Relaxed crystal structures

Ca3YTi4O12 (Pm), relaxed in r2SCAN+rVV10:
{"group": "Pm", "cell": {"a": 5.336, "b": 7.617, "c": 5.473, "beta": 90.16}, "sites": [["Ca", "1a", 0, 0, 0], ["Ca", "1a", 0.4803, 0, 0.4961], ["Ca", "1b", 0.502, 0.5, 0.5929], ["Y", "1b", 0.9798, 0.5, 0.1037], ["Ti", "2c", 0.4888, 0.2482, 0.0434], ["Ti", "2c", 0.9932, 0.2482, 0.548], ["O", "1a", 0.5695, 0, 0.0662], ["O", "1a", 0.9087, 0, 0.5674], ["O", "1b", 0.074, 0.5, 0.5181], ["O", "1b", 0.3964, 0.5, 0.0215], ["O", "2c", 0.1936, 0.2127, 0.2485], ["O", "2c", 0.289, 0.2077, 0.7491], ["O", "2c", 0.7022, 0.2985, 0.3318], ["O", "2c", 0.7922, 0.2995, 0.8434]]}

LiLa3Ti4O12 (Cm), relaxed in r2SCAN+rVV10:
{"group": "Cm", "cell": {"a": 7.78, "b": 7.709, "c": 7.842, "beta": 90.67}, "sites": [["Li", "2a", 0.0183, 0, -0.0047], ["La", "2a", 0.0869, 0, 0.4399], ["La", "2a", 0.5677, 0, 0.9258], ["La", "2a", 0.5851, 0, 0.4297], ["Ti", "4b", 0.3223, 0.2463, 0.1703], ["Ti", "4b", 0.3311, 0.2511, 0.6864], ["O", "2a", 0.3221, 0, 0.7112], ["O", "2a", 0.2742, 0, 0.1342], ["O", "2a", 0.8661, 0, 0.2184], ["O", "2a", 0.8407, 0, 0.6262], ["O", "4b", 0.0743, 0.3007, 0.1782], ["O", "4b", 0.0815, 0.2703, 0.668], ["O", "4b", 0.3254, 0.2092, 0.4252], ["O", "4b", 0.3398, 0.2984, 0.9268]]}

LiTiO2 (I41/amd), relaxed in r2SCAN+rVV10:
{"group": "I4_1/amd", "origin": 2, "cell": {"a": 4.036, "c": 8.395}, "sites": [["Li", "4a", 0, 0.75, 0.125], ["Ti", "4b", 0, 0.25, 0.375], ["O", "8e", 0, 0.25, 0.1253]]}

Sr4LaTi5O15 (C2/m), relaxed in r2SCAN+rVV10:
{"group": "C2/m", "cell": {"a": 16.554, "b": 5.521, "c": 6.76, "beta": 105.76}, "sites": [["Sr", "4i", 0.2004, 0, 0.7999], ["Sr", "4i", 0.3996, 0, 0.5992], ["La", "2a", 0, 0, 0], ["Ti", "2c", 0, 0, 0.5], ["Ti", "4i", 0.2006, 0, 0.302], ["Ti", "4i", 0.3992, 0, 0.0996], ["O", "2b", 0, 0.5, 0], ["O", "4f", 0.25, 0.25, 0.5], ["O", "4i", 0.0989, 0, 0.3972], ["O", "4i", 0.2992, 0, 0.1962], ["O", "8j", 0.049, 0.2471, 0.7043], ["O", "8j", 0.1467, 0.2467, 0.0998]]}

LiTi2S4 (C2/m), relaxed in r2SCAN+rVV10:
{"group": "C2/m", "cell": {"a": 13.547, "b": 3.412, "c": 5.904, "beta": 115.25}, "sites": [["Li", "2a", 0, 0, 0], ["Ti", "4i", 0.2536, 0, 0.2598], ["S", "4i", 0.1309, 0, 0.4649], ["S", "4i", 0.3657, 0, 0.0285]]}

CaTi2O4 (Cmcm), relaxed in r2SCAN+rVV10:
{"group": "Cmcm", "cell": {"a": 3.061, "b": 9.683, "c": 10.009}, "sites": [["Ca", "4c", 0, 0.1208, 0.25], ["Ti", "8f", 0, 0.3763, 0.0641], ["O", "4a", 0, 0, 0], ["O", "4c", 0, 0.439, 0.25], ["O", "8f", 0, 0.2671, 0.6069]]}

MgTi2O4 (Cmcm), relaxed in r2SCAN+rVV10:
{"group": "Cmcm", "cell": {"a": 2.871, "b": 9.547, "c": 9.886}, "sites": [["Mg", "4c", 0, 0.1189, 0.25], ["Ti", "8f", 0, 0.3725, 0.0699], ["O", "4a", 0, 0, 0], ["O", "4c", 0, 0.4646, 0.25], ["O", "8f", 0, 0.2755, 0.6172]]}
